Relaxed structures from a DFT study of the reaction Pb (adatom) + Si (top layer) → Pb (top layer) + Si (adatom) (incorporation of an adatom) on clean Si(001)-2×1, strained by +1.5% in its plane

They can include metastable forms and reference structures, such as a clean host or a free molecule. Learned potentials proposed many of the starting structures, and made any amorphous part.

A slab (H32PbSi112), relaxed in r2SCAN+rVV10 with the first 64 atoms held:
145
Lattice="15.6054 0 0 0 15.6054 0 0 0 25" pbc="T T F"
H 1.951 0.807 6
H 5.852 0.807 6
H 9.753 0.807 6
H 13.655 0.807 6
H 1.951 3.094 6
H 5.852 3.094 6
H 9.753 3.094 6
H 13.655 3.094 6
H 1.951 4.708 6
H 5.852 4.708 6
H 9.753 4.708 6
H 13.655 4.708 6
H 1.951 6.996 6
H 5.852 6.996 6
H 9.753 6.996 6
H 13.655 6.996 6
H 1.951 8.61 6
H 5.852 8.61 6
H 9.753 8.61 6
H 13.655 8.61 6
H 1.951 10.897 6
H 5.852 10.897 6
H 9.753 10.897 6
H 13.655 10.897 6
H 1.951 12.511 6
H 5.852 12.511 6
H 9.753 12.511 6
H 13.655 12.511 6
H 1.951 14.798 6
H 5.852 14.798 6
H 9.753 14.798 6
H 13.655 14.798 6
Si 1.951 1.951 6.955
Si 5.852 1.951 6.955
Si 9.753 1.951 6.955
Si 13.655 1.951 6.955
Si 1.951 5.852 6.955
Si 5.852 5.852 6.955
Si 9.753 5.852 6.955
Si 13.655 5.852 6.955
Si 1.951 9.753 6.955
Si 5.852 9.753 6.955
Si 9.753 9.753 6.955
Si 13.655 9.753 6.955
Si 1.951 13.655 6.955
Si 5.852 13.655 6.955
Si 9.753 13.655 6.955
Si 13.655 13.655 6.955
Si 0 1.951 8.3
Si 3.901 1.951 8.3
Si 7.803 1.951 8.3
Si 11.704 1.951 8.3
Si 0 5.852 8.3
Si 3.901 5.852 8.3
Si 7.803 5.852 8.3
Si 11.704 5.852 8.3
Si 0 9.753 8.3
Si 3.901 9.753 8.3
Si 7.803 9.753 8.3
Si 11.704 9.753 8.3
Si 0 13.655 8.3
Si 3.901 13.655 8.3
Si 7.803 13.655 8.3
Si 11.704 13.655 8.3
Si 3.967 0 9.639
Si 7.79 0 9.643
Si 11.764 0 9.642
Si 15.589 0 9.647
Si 3.917 3.901 9.645
Si 7.748 3.902 9.643
Si 11.714 3.902 9.647
Si 15.544 3.899 9.636
Si 3.964 7.803 9.639
Si 7.785 7.803 9.639
Si 11.768 7.803 9.638
Si 15.584 7.803 9.64
Si 3.918 11.705 9.644
Si 7.748 11.703 9.644
Si 11.714 11.703 9.648
Si 15.545 11.707 9.635
Si 1.987 -0.001 10.88
Si 9.784 0.001 10.886
Si 1.917 3.898 10.882
Si 9.72 3.915 10.905
Si 1.978 7.802 10.87
Si 9.782 7.803 10.873
Si 1.918 11.706 10.881
Si 9.72 11.691 10.904
Si 5.882 0 11.087
Si 13.679 0 11.093
Si 5.829 3.892 11.085
Si 13.629 3.894 11.077
Si 5.881 7.803 11.086
Si 13.682 7.802 11.089
Si 5.829 11.713 11.086
Si 13.63 11.711 11.077
Si 1.953 1.949 12.192
Si 9.753 1.952 12.193
Si 1.938 5.858 12.18
Si 9.766 5.88 12.199
Si 1.938 9.747 12.18
Si 9.766 9.727 12.199
Si 1.953 13.654 12.191
Si 9.753 13.655 12.192
Si 5.855 1.947 12.486
Si 13.648 1.952 12.489
Si 5.873 5.849 12.477
Si 13.653 5.836 12.469
Si 5.873 9.756 12.477
Si 13.653 9.77 12.468
Si 5.855 13.659 12.487
Si 13.648 13.653 12.489
Si 3.791 1.842 13.719
Si 11.58 1.856 13.722
Si 0.114 2.049 13.715
Si 7.918 2.049 13.717
Si 0.102 5.738 13.705
Si 7.953 5.799 13.708
Si 3.789 5.941 13.681
Si 11.604 5.958 13.706
Si 11.605 9.648 13.706
Si 3.788 9.664 13.679
Si 7.954 9.807 13.71
Si 0.103 9.867 13.704
Si 0.115 13.556 13.713
Si 7.919 13.554 13.718
Si 11.58 13.748 13.72
Si 3.791 13.767 13.72
Si 1.002 0.001 14.439
Si 8.8 -0.001 14.445
Si 2.905 3.891 14.427
Si 10.706 3.917 14.437
Si 0.962 7.802 14.401
Si 2.904 11.717 14.424
Si 10.706 11.688 14.438
Si 8.896 7.804 14.864
Si 3.231 0.002 15.143
Si 11.026 -0.001 15.125
Si 0.678 3.899 15.124
Si 8.476 3.92 15.09
Si 3.205 7.804 15.075
Si 0.679 11.706 15.124
Si 8.476 11.684 15.094
Si 11.239 7.803 15.196
Pb 6.426 7.796 15.577

A slab (H32PbSi112), relaxed in r2SCAN+rVV10 with the first 64 atoms held:
145
Lattice="15.6054 0 0 0 15.6054 0 0 0 25" pbc="T T F"
H 1.951 0.807 6
H 5.852 0.807 6
H 9.753 0.807 6
H 13.655 0.807 6
H 1.951 3.094 6
H 5.852 3.094 6
H 9.753 3.094 6
H 13.655 3.094 6
H 1.951 4.708 6
H 5.852 4.708 6
H 9.753 4.708 6
H 13.655 4.708 6
H 1.951 6.996 6
H 5.852 6.996 6
H 9.753 6.996 6
H 13.655 6.996 6
H 1.951 8.61 6
H 5.852 8.61 6
H 9.753 8.61 6
H 13.655 8.61 6
H 1.951 10.897 6
H 5.852 10.897 6
H 9.753 10.897 6
H 13.655 10.897 6
H 1.951 12.511 6
H 5.852 12.511 6
H 9.753 12.511 6
H 13.655 12.511 6
H 1.951 14.798 6
H 5.852 14.798 6
H 9.753 14.798 6
H 13.655 14.798 6
Si 1.951 1.951 6.955
Si 5.852 1.951 6.955
Si 9.753 1.951 6.955
Si 13.655 1.951 6.955
Si 1.951 5.852 6.955
Si 5.852 5.852 6.955
Si 9.753 5.852 6.955
Si 13.655 5.852 6.955
Si 1.951 9.753 6.955
Si 5.852 9.753 6.955
Si 9.753 9.753 6.955
Si 13.655 9.753 6.955
Si 1.951 13.655 6.955
Si 5.852 13.655 6.955
Si 9.753 13.655 6.955
Si 13.655 13.655 6.955
Si 0 1.951 8.3
Si 3.901 1.951 8.3
Si 7.803 1.951 8.3
Si 11.704 1.951 8.3
Si 0 5.852 8.3
Si 3.901 5.852 8.3
Si 7.803 5.852 8.3
Si 11.704 5.852 8.3
Si 0 9.753 8.3
Si 3.901 9.753 8.3
Si 7.803 9.753 8.3
Si 11.704 9.753 8.3
Si 0 13.655 8.3
Si 3.901 13.655 8.3
Si 7.803 13.655 8.3
Si 11.704 13.655 8.3
Si 11.769 0.001 9.632
Si 3.913 3.906 9.644
Si 7.747 3.907 9.65
Si 11.72 3.901 9.644
Si 3.96 7.803 9.639
Si 7.806 7.792 9.629
Si 11.752 7.8 9.641
Si 15.584 7.8 9.64
Si 3.901 11.704 9.642
Si 7.764 11.711 9.626
Si 11.715 11.707 9.639
Si 15.546 11.706 9.639
Si 3.95 15.601 9.647
Si 15.562 3.908 9.65
Si 7.773 15.601 9.653
Si 15.603 15.6 9.657
Si 9.787 -0.001 10.864
Si 1.936 3.924 10.92
Si 9.73 3.91 10.902
Si 1.973 7.818 10.882
Si 9.777 7.802 10.904
Si 1.907 11.714 10.907
Si 9.729 11.698 10.897
Si 1.989 15.579 10.925
Si 5.904 7.776 11.047
Si 5.84 11.745 11.026
Si 13.681 0 11.08
Si 5.814 3.89 11.084
Si 13.634 3.89 11.074
Si 13.668 7.801 11.073
Si 13.621 11.722 11.065
Si 5.853 15.584 11.103
Si 9.763 1.941 12.181
Si 1.959 1.954 12.203
Si 1.971 5.904 12.234
Si 9.752 5.858 12.231
Si 1.874 9.747 12.197
Si 9.737 9.749 12.225
Si 9.757 13.664 12.183
Si 5.911 9.774 12.325
Si 1.974 13.632 12.264
Si 13.597 9.768 12.433
Si 5.843 1.938 12.484
Si 13.656 1.948 12.479
Si 5.852 5.842 12.479
Si 13.629 5.839 12.457
Si 5.813 13.631 12.518
Si 13.648 13.662 12.477
Si 3.867 9.772 13.462
Si 3.787 1.835 13.73
Si 11.594 1.846 13.71
Si 0.12 2.036 13.703
Si 7.917 2.002 13.691
Si 7.891 5.599 13.687
Si 0.074 5.762 13.702
Si 11.597 9.63 13.738
Si 0.008 9.898 13.693
Si 7.863 10.006 13.665
Si 0.089 13.54 13.724
Si 7.906 13.588 13.69
Si 11.588 13.757 13.709
Si 3.827 5.974 13.775
Si 11.613 5.981 13.753
Si 3.762 13.582 13.82
Si 10.719 3.908 14.418
Si 0.808 7.857 14.401
Si 10.702 11.698 14.414
Si 0.978 15.574 14.434
Si 8.812 15.595 14.421
Si 2.916 3.906 14.464
Pb 8.763 7.816 14.858
Si 3.121 7.982 14.903
Si 2.956 11.542 14.883
Si 8.487 3.815 15.1
Si 0.684 3.908 15.075
Si 8.467 11.775 15.094
Si 3.194 15.557 15.071
Si 11.04 15.603 15.14
Si 0.571 11.688 15.157
Si 11.466 7.813 15.315
Si 4.304 9.833 15.832

A slab (H32PbSi112), relaxed in r2SCAN+rVV10 with the first 64 atoms held:
145
Lattice="15.6054 0 0 0 15.6054 0 0 0 25" pbc="T T F"
H 1.951 0.807 6
H 5.852 0.807 6
H 9.753 0.807 6
H 13.655 0.807 6
H 1.951 3.094 6
H 5.852 3.094 6
H 9.753 3.094 6
H 13.655 3.094 6
H 1.951 4.708 6
H 5.852 4.708 6
H 9.753 4.708 6
H 13.655 4.708 6
H 1.951 6.996 6
H 5.852 6.996 6
H 9.753 6.996 6
H 13.655 6.996 6
H 1.951 8.61 6
H 5.852 8.61 6
H 9.753 8.61 6
H 13.655 8.61 6
H 1.951 10.897 6
H 5.852 10.897 6
H 9.753 10.897 6
H 13.655 10.897 6
H 1.951 12.511 6
H 5.852 12.511 6
H 9.753 12.511 6
H 13.655 12.511 6
H 1.951 14.798 6
H 5.852 14.798 6
H 9.753 14.798 6
H 13.655 14.798 6
Si 1.951 1.951 6.955
Si 5.852 1.951 6.955
Si 9.753 1.951 6.955
Si 13.655 1.951 6.955
Si 1.951 5.852 6.955
Si 5.852 5.852 6.955
Si 9.753 5.852 6.955
Si 13.655 5.852 6.955
Si 1.951 9.753 6.955
Si 5.852 9.753 6.955
Si 9.753 9.753 6.955
Si 13.655 9.753 6.955
Si 1.951 13.655 6.955
Si 5.852 13.655 6.955
Si 9.753 13.655 6.955
Si 13.655 13.655 6.955
Si 0 1.951 8.3
Si 3.901 1.951 8.3
Si 7.803 1.951 8.3
Si 11.704 1.951 8.3
Si 0 5.852 8.3
Si 3.901 5.852 8.3
Si 7.803 5.852 8.3
Si 11.704 5.852 8.3
Si 0 9.753 8.3
Si 3.901 9.753 8.3
Si 7.803 9.753 8.3
Si 11.704 9.753 8.3
Si 0 13.655 8.3
Si 3.901 13.655 8.3
Si 7.803 13.655 8.3
Si 11.704 13.655 8.3
Si 15.578 0.002 9.647
Si 3.912 3.895 9.632
Si 7.753 3.9 9.643
Si 11.721 3.902 9.638
Si 15.566 3.889 9.614
Si 3.957 7.807 9.629
Si 7.779 7.805 9.645
Si 11.746 7.8 9.645
Si 15.603 7.812 9.626
Si 3.921 11.707 9.644
Si 15.537 11.702 9.643
Si 3.951 15.603 9.629
Si 7.794 0.009 9.653
Si 11.753 0.011 9.652
Si 7.772 11.695 9.669
Si 11.708 11.699 9.662
Si 9.78 0.034 10.93
Si 1.922 3.898 10.875
Si 9.734 3.937 10.901
Si 1.984 7.804 10.875
Si 9.762 7.831 10.91
Si 1.917 11.704 10.876
Si 1.977 15.602 10.876
Si 13.661 3.869 11.031
Si 13.697 7.829 11.04
Si 9.744 11.66 10.969
Si 13.671 0.005 11.102
Si 5.817 3.891 11.06
Si 5.859 7.815 11.072
Si 5.83 11.699 11.087
Si 13.621 11.695 11.097
Si 5.863 15.593 11.066
Si 1.948 1.948 12.18
Si 1.938 5.851 12.178
Si 9.673 5.887 12.208
Si 1.95 9.754 12.185
Si 1.95 13.653 12.184
Si 9.783 13.66 12.219
Si 9.816 2.019 12.252
Si 13.734 5.843 12.333
Si 9.741 9.707 12.326
Si 5.802 1.934 12.448
Si 5.79 5.839 12.422
Si 13.663 1.964 12.498
Si 13.654 9.737 12.498
Si 5.856 9.759 12.487
Si 5.838 13.66 12.477
Si 13.659 13.653 12.49
Si 11.675 5.836 13.446
Si 3.767 1.839 13.717
Si 7.846 1.918 13.702
Si 0.123 2.057 13.712
Si 0.097 5.75 13.697
Si 7.799 5.921 13.673
Si 3.766 5.954 13.694
Si 3.786 9.644 13.704
Si 0.117 9.855 13.708
Si 0.119 13.551 13.715
Si 7.909 13.605 13.703
Si 11.608 13.75 13.734
Si 3.778 13.754 13.715
Si 11.627 1.963 13.796
Si 11.637 9.56 13.823
Si 7.869 9.704 13.769
Si 8.733 3.944 14.341
Si 0.995 0 14.442
Si 2.89 3.902 14.424
Si 0.987 7.799 14.428
Si 2.904 11.693 14.435
Si 8.901 15.583 14.44
Si 10.775 11.662 14.469
Si 11.046 4.019 14.908
Si 8.541 11.679 14.862
Si 10.929 7.566 14.987
Si 11.105 0.029 15.116
Si 0.662 3.911 15.119
Si 3.22 7.796 15.12
Si 0.676 11.7 15.127
Si 3.224 15.598 15.137
Pb 8.228 7.758 15.677
Si 12.338 5.827 15.773

A slab (H32PbSi112), relaxed in r2SCAN+rVV10 with the first 64 atoms held:
145
Lattice="15.6054 0 0 0 15.6054 0 0 0 25" pbc="T T F"
H 1.951 0.807 6
H 5.852 0.807 6
H 9.753 0.807 6
H 13.655 0.807 6
H 1.951 3.094 6
H 5.852 3.094 6
H 9.753 3.094 6
H 13.655 3.094 6
H 1.951 4.708 6
H 5.852 4.708 6
H 9.753 4.708 6
H 13.655 4.708 6
H 1.951 6.996 6
H 5.852 6.996 6
H 9.753 6.996 6
H 13.655 6.996 6
H 1.951 8.61 6
H 5.852 8.61 6
H 9.753 8.61 6
H 13.655 8.61 6
H 1.951 10.897 6
H 5.852 10.897 6
H 9.753 10.897 6
H 13.655 10.897 6
H 1.951 12.511 6
H 5.852 12.511 6
H 9.753 12.511 6
H 13.655 12.511 6
H 1.951 14.798 6
H 5.852 14.798 6
H 9.753 14.798 6
H 13.655 14.798 6
Si 1.951 1.951 6.955
Si 5.852 1.951 6.955
Si 9.753 1.951 6.955
Si 13.655 1.951 6.955
Si 1.951 5.852 6.955
Si 5.852 5.852 6.955
Si 9.753 5.852 6.955
Si 13.655 5.852 6.955
Si 1.951 9.753 6.955
Si 5.852 9.753 6.955
Si 9.753 9.753 6.955
Si 13.655 9.753 6.955
Si 1.951 13.655 6.955
Si 5.852 13.655 6.955
Si 9.753 13.655 6.955
Si 13.655 13.655 6.955
Si 0 1.951 8.3
Si 3.901 1.951 8.3
Si 7.803 1.951 8.3
Si 11.704 1.951 8.3
Si 0 5.852 8.3
Si 3.901 5.852 8.3
Si 7.803 5.852 8.3
Si 11.704 5.852 8.3
Si 0 9.753 8.3
Si 3.901 9.753 8.3
Si 7.803 9.753 8.3
Si 11.704 9.753 8.3
Si 0 13.655 8.3
Si 3.901 13.655 8.3
Si 7.803 13.655 8.3
Si 11.704 13.655 8.3
Si 3.914 0.001 9.641
Si 15.54 0 9.64
Si 3.961 3.897 9.632
Si 3.92 7.8 9.638
Si 7.747 7.801 9.645
Si 11.719 7.802 9.643
Si 15.563 7.793 9.617
Si 0 11.714 9.624
Si 3.952 11.713 9.624
Si 7.779 11.709 9.641
Si 11.753 11.704 9.639
Si 7.807 3.907 9.666
Si 11.752 3.906 9.659
Si 15.581 3.903 9.651
Si 7.75 15.596 9.655
Si 11.714 15.596 9.657
Si 1.916 0.003 10.878
Si 1.983 3.9 10.876
Si 1.924 7.798 10.873
Si 9.727 7.774 10.899
Si 1.983 11.706 10.877
Si 9.769 11.675 10.892
Si 9.726 15.575 10.928
Si 9.795 3.944 10.957
Si 13.659 7.771 11.037
Si 13.699 11.732 11.038
Si 5.819 0.007 11.087
Si 13.626 0.006 11.095
Si 5.871 3.897 11.074
Si 13.671 3.916 11.104
Si 5.82 7.793 11.08
Si 5.855 11.724 11.06
Si 9.759 1.945 12.214
Si 1.95 1.952 12.187
Si 1.952 5.851 12.184
Si 1.937 9.75 12.175
Si 9.67 9.722 12.183
Si 1.949 13.657 12.182
Si 9.782 5.901 12.313
Si 13.733 9.753 12.337
Si 9.766 13.586 12.257
Si 5.785 9.778 12.422
Si 5.851 1.954 12.488
Si 13.657 1.957 12.494
Si 5.847 5.831 12.471
Si 13.647 5.871 12.508
Si 5.825 13.664 12.48
Si 13.68 13.652 12.482
Si 11.663 9.758 13.434
Si 7.812 9.728 13.647
Si 0.12 1.856 13.717
Si 7.917 1.855 13.723
Si 3.783 2.057 13.717
Si 11.6 2.066 13.739
Si 3.786 5.749 13.705
Si 7.869 5.921 13.742
Si 0.118 5.965 13.707
Si 0.099 9.651 13.696
Si 3.761 9.861 13.695
Si 3.769 13.554 13.719
Si 0.127 13.764 13.715
Si 11.621 5.934 13.824
Si 11.649 13.555 13.772
Si 7.865 13.807 13.76
Si 2.898 0.007 14.443
Si 0.995 3.913 14.442
Si 8.787 3.907 14.399
Si 2.896 7.802 14.425
Si 0.98 11.699 14.431
Si 8.659 11.731 14.355
Si 10.722 0.007 14.484
Si 10.982 7.991 14.937
Si 10.972 11.553 14.908
Si 0.67 0.007 15.136
Si 8.485 0.026 15.134
Si 3.224 3.908 15.125
Si 11 3.958 15.064
Si 0.663 7.813 15.121
Si 3.21 11.698 15.126
Pb 8.305 7.883 15.658
Si 12.318 9.78 15.774

A slab (H32PbSi112), relaxed in r2SCAN+rVV10 with the first 64 atoms held:
145
Lattice="15.6054 0 0 0 15.6054 0 0 0 25" pbc="T T F"
H 1.951 0.807 6
H 5.852 0.807 6
H 9.753 0.807 6
H 13.655 0.807 6
H 1.951 3.094 6
H 5.852 3.094 6
H 9.753 3.094 6
H 13.655 3.094 6
H 1.951 4.708 6
H 5.852 4.708 6
H 9.753 4.708 6
H 13.655 4.708 6
H 1.951 6.996 6
H 5.852 6.996 6
H 9.753 6.996 6
H 13.655 6.996 6
H 1.951 8.61 6
H 5.852 8.61 6
H 9.753 8.61 6
H 13.655 8.61 6
H 1.951 10.897 6
H 5.852 10.897 6
H 9.753 10.897 6
H 13.655 10.897 6
H 1.951 12.511 6
H 5.852 12.511 6
H 9.753 12.511 6
H 13.655 12.511 6
H 1.951 14.798 6
H 5.852 14.798 6
H 9.753 14.798 6
H 13.655 14.798 6
Si 1.951 1.951 6.955
Si 5.852 1.951 6.955
Si 9.753 1.951 6.955
Si 13.655 1.951 6.955
Si 1.951 5.852 6.955
Si 5.852 5.852 6.955
Si 9.753 5.852 6.955
Si 13.655 5.852 6.955
Si 1.951 9.753 6.955
Si 5.852 9.753 6.955
Si 9.753 9.753 6.955
Si 13.655 9.753 6.955
Si 1.951 13.655 6.955
Si 5.852 13.655 6.955
Si 9.753 13.655 6.955
Si 13.655 13.655 6.955
Si 0 1.951 8.3
Si 3.901 1.951 8.3
Si 7.803 1.951 8.3
Si 11.704 1.951 8.3
Si 0 5.852 8.3
Si 3.901 5.852 8.3
Si 7.803 5.852 8.3
Si 11.704 5.852 8.3
Si 0 9.753 8.3
Si 3.901 9.753 8.3
Si 7.803 9.753 8.3
Si 11.704 9.753 8.3
Si 0 13.655 8.3
Si 3.901 13.655 8.3
Si 7.803 13.655 8.3
Si 11.704 13.655 8.3
Si 3.937 0.004 9.622
Si 7.756 -0.001 9.635
Si 15.586 0.011 9.632
Si 3.927 3.899 9.644
Si 15.546 3.895 9.638
Si 3.951 7.802 9.628
Si 7.778 7.809 9.649
Si 15.576 7.804 9.649
Si 3.928 11.708 9.636
Si 11.733 11.702 9.633
Si 15.583 11.696 9.604
Si 7.787 3.902 9.678
Si 11.727 3.904 9.655
Si 11.744 7.806 9.658
Si 7.769 11.697 9.657
Si 11.727 15.599 9.658
Si 1.97 0.005 10.878
Si 1.923 3.898 10.875
Si 1.976 7.801 10.874
Si 9.76 7.807 10.922
Si 1.933 11.706 10.872
Si 9.764 11.682 10.915
Si 9.72 15.6 10.908
Si 9.78 3.905 10.971
Si 13.68 11.685 11.006
Si 5.833 0.016 11.054
Si 13.679 0.031 11.058
Si 5.837 3.896 11.088
Si 13.638 3.875 11.09
Si 5.854 7.801 11.07
Si 13.664 7.802 11.103
Si 5.831 11.717 11.076
Si 1.94 1.952 12.19
Si 1.951 5.85 12.179
Si 1.957 9.755 12.175
Si 9.677 13.631 12.217
Si 1.935 13.655 12.178
Si 9.769 1.921 12.263
Si 9.737 5.893 12.282
Si 9.767 9.744 12.264
Si 13.736 13.641 12.333
Si 5.823 9.763 12.444
Si 5.794 13.685 12.448
Si 5.838 1.942 12.476
Si 13.621 1.934 12.527
Si 13.676 5.828 12.472
Si 5.842 5.85 12.468
Si 13.693 9.788 12.46
Si 11.687 13.665 13.463
Si 3.776 1.839 13.712
Si 7.887 1.829 13.72
Si 0.103 2.055 13.713
Si 0.125 5.739 13.711
Si 11.651 5.78 13.747
Si 3.783 5.952 13.699
Si 3.782 9.657 13.701
Si 7.855 9.758 13.69
Si 0.134 9.87 13.703
Si 0.099 13.553 13.697
Si 3.757 13.773 13.704
Si 7.799 13.884 13.726
Si 11.563 1.877 13.817
Si 7.855 5.932 13.753
Si 11.674 9.863 13.757
Si 8.618 11.835 14.327
Si 0.974 0.001 14.431
Si 2.907 3.896 14.433
Si 8.741 3.881 14.386
Si 0.991 7.803 14.429
Si 2.895 11.712 14.424
Si 10.913 7.818 14.635
Si 10.923 11.874 14.887
Si 10.756 15.442 14.89
Si 10.962 3.872 15.018
Si 3.202 0 15.133
Si 0.681 3.896 15.13
Si 3.221 7.804 15.107
Si 0.666 11.716 15.123
Si 8.377 0.028 15.197
Pb 8.317 7.864 15.698
Si 12.105 13.729 15.828

A slab (H32PbSi112), relaxed in r2SCAN+rVV10 with the first 64 atoms held:
145
Lattice="15.6054 0 0 0 15.6054 0 0 0 25" pbc="T T F"
H 1.951 0.807 6
H 5.852 0.807 6
H 9.753 0.807 6
H 13.655 0.807 6
H 1.951 3.094 6
H 5.852 3.094 6
H 9.753 3.094 6
H 13.655 3.094 6
H 1.951 4.708 6
H 5.852 4.708 6
H 9.753 4.708 6
H 13.655 4.708 6
H 1.951 6.996 6
H 5.852 6.996 6
H 9.753 6.996 6
H 13.655 6.996 6
H 1.951 8.61 6
H 5.852 8.61 6
H 9.753 8.61 6
H 13.655 8.61 6
H 1.951 10.897 6
H 5.852 10.897 6
H 9.753 10.897 6
H 13.655 10.897 6
H 1.951 12.511 6
H 5.852 12.511 6
H 9.753 12.511 6
H 13.655 12.511 6
H 1.951 14.798 6
H 5.852 14.798 6
H 9.753 14.798 6
H 13.655 14.798 6
Si 1.951 1.951 6.955
Si 5.852 1.951 6.955
Si 9.753 1.951 6.955
Si 13.655 1.951 6.955
Si 1.951 5.852 6.955
Si 5.852 5.852 6.955
Si 9.753 5.852 6.955
Si 13.655 5.852 6.955
Si 1.951 9.753 6.955
Si 5.852 9.753 6.955
Si 9.753 9.753 6.955
Si 13.655 9.753 6.955
Si 1.951 13.655 6.955
Si 5.852 13.655 6.955
Si 9.753 13.655 6.955
Si 13.655 13.655 6.955
Si 0 1.951 8.3
Si 3.901 1.951 8.3
Si 7.803 1.951 8.3
Si 11.704 1.951 8.3
Si 0 5.852 8.3
Si 3.901 5.852 8.3
Si 7.803 5.852 8.3
Si 11.704 5.852 8.3
Si 0 9.753 8.3
Si 3.901 9.753 8.3
Si 7.803 9.753 8.3
Si 11.704 9.753 8.3
Si 0 13.655 8.3
Si 3.901 13.655 8.3
Si 7.803 13.655 8.3
Si 11.704 13.655 8.3
Si 7.744 0.001 9.633
Si 3.947 3.909 9.611
Si 15.599 3.902 9.633
Si 15.552 7.804 9.631
Si 3.962 11.71 9.632
Si 15.592 11.705 9.636
Si 3.895 15.594 9.621
Si 11.722 15.602 9.641
Si 15.545 15.603 9.63
Si 7.804 3.904 9.658
Si 11.759 3.906 9.653
Si 3.937 7.797 9.657
Si 7.749 7.799 9.653
Si 11.709 7.797 9.66
Si 7.793 11.706 9.659
Si 11.744 11.709 9.663
Si 1.913 -0.001 10.877
Si 9.726 0.017 10.88
Si 1.987 3.904 10.872
Si 9.798 3.939 10.946
Si 1.926 7.8 10.875
Si 9.715 7.774 10.929
Si 1.983 11.702 10.874
Si 5.849 3.925 11.029
Si 9.77 11.695 10.956
Si 5.798 15.577 11.032
Si 13.639 -0.001 11.072
Si 13.701 3.909 11.065
Si 5.848 7.781 11.122
Si 13.642 7.805 11.071
Si 5.87 11.712 11.08
Si 13.688 11.705 11.075
Si 9.816 1.949 12.205
Si 1.965 1.953 12.178
Si 1.965 5.851 12.185
Si 1.955 9.751 12.179
Si 1.949 13.652 12.181
Si 9.727 13.704 12.242
Si 5.767 1.947 12.331
Si 9.71 5.867 12.318
Si 9.726 9.714 12.253
Si 13.712 1.955 12.446
Si 5.883 5.799 12.518
Si 13.689 5.856 12.456
Si 5.844 9.773 12.472
Si 13.675 9.758 12.464
Si 5.83 13.667 12.483
Si 13.683 13.655 12.466
Si 7.814 1.917 13.463
Si 0.142 1.855 13.701
Si 3.802 2.051 13.699
Si 11.691 2.088 13.701
Si 3.799 5.732 13.709
Si 11.664 5.782 13.718
Si 0.133 5.955 13.705
Si 0.125 9.651 13.704
Si 7.861 9.711 13.748
Si 11.625 9.809 13.703
Si 3.784 9.857 13.704
Si 3.774 13.55 13.712
Si 11.631 13.571 13.71
Si 0.127 13.761 13.716
Si 7.897 5.722 13.85
Si 7.858 13.801 13.784
Si 2.911 0.005 14.428
Si 10.901 0.05 14.447
Si 1.019 3.905 14.434
Si 2.927 7.792 14.434
Si 1.002 11.705 14.437
Si 8.774 11.74 14.41
Si 10.879 7.778 14.587
Si 8.745 3.707 14.839
Si 8.586 0.169 14.922
Si 0.681 0.01 15.126
Si 3.25 3.89 15.128
Si 11.123 3.907 15.115
Si 0.694 7.803 15.114
Si 3.229 11.7 15.128
Si 11.009 11.698 15.054
Pb 8.323 7.769 15.703
Si 7.403 2.029 15.825
